Relaxed structures from a DFT study of the gas-phase ligand exchange Co(CH2CHCH2)(CO)3 + BH3 → CoH(CO)3 + BH2CH2CHCH2

They can include metastable forms and fragments. Learned potentials proposed many of the starting structures.

A free molecule (1 B, 3 C and 7 H atoms, singlet), relaxed in ωB97X-D3(BJ):
11
pbc="F F F"
B 0.871 -0.752 -0.598
H 1.409 -0.025 -1.384
H 1.534 -1.443 0.124
C -0.699 -0.782 -0.513
H -1.23 -0.291 -1.337
H -1.177 -1.723 -0.221
C -0.478 0.122 0.673
H -0.528 -0.332 1.669
C -0.017 1.382 0.559
H 0.066 1.872 -0.415
H 0.249 1.971 1.442

The products' complex (1 B, 6 C, 1 Co, 8 H and 3 O atoms, singlet), relaxed in ωB97X-D3(BJ):
19
pbc="F F F"
Co 0.578 -0.606 0.528
C -0.663 1.552 -0.863
H -1.41 1.846 -1.621
H 0.049 2.388 -0.776
C 0.08 0.316 -1.314
H 0.992 0.443 -1.911
C -0.485 -0.952 -1.257
H -0.054 -1.776 -1.834
H -1.528 -1.075 -0.953
C -0.023 -1.982 1.556
O -0.452 -2.808 2.208
C 1.492 0.739 1.334
O 2.034 1.593 1.852
C 2.037 -1.449 -0.118
O 2.943 -1.979 -0.55
B -1.337 1.185 0.556
H -1.176 1.939 1.485
H -0.681 0.03 1.147
H -2.396 0.596 0.53

The reactants' complex (1 B, 6 C, 1 Co, 8 H and 3 O atoms, singlet), relaxed in ωB97X-D3(BJ):
19
pbc="F F F"
Co 0.33 -0.289 -0.14
C -1.191 -1.352 -1.224
H -1.099 -2.349 -0.784
H -1.241 -1.314 -2.315
C -1.68 -0.282 -0.473
H -2.026 0.618 -0.99
C -1.41 -0.226 0.927
H -1.664 0.695 1.461
H -1.516 -1.137 1.524
C 1.262 1.223 1.291
O 1.763 1.015 2.308
C 0.965 -1.467 1.031
O 1.35 -2.229 1.789
C 1.542 -0.571 -1.426
O 2.302 -0.761 -2.251
B 0.711 1.994 0.082
H -0.188 2.703 0.464
H 0.157 1.217 -0.784
H 1.634 2.512 -0.492
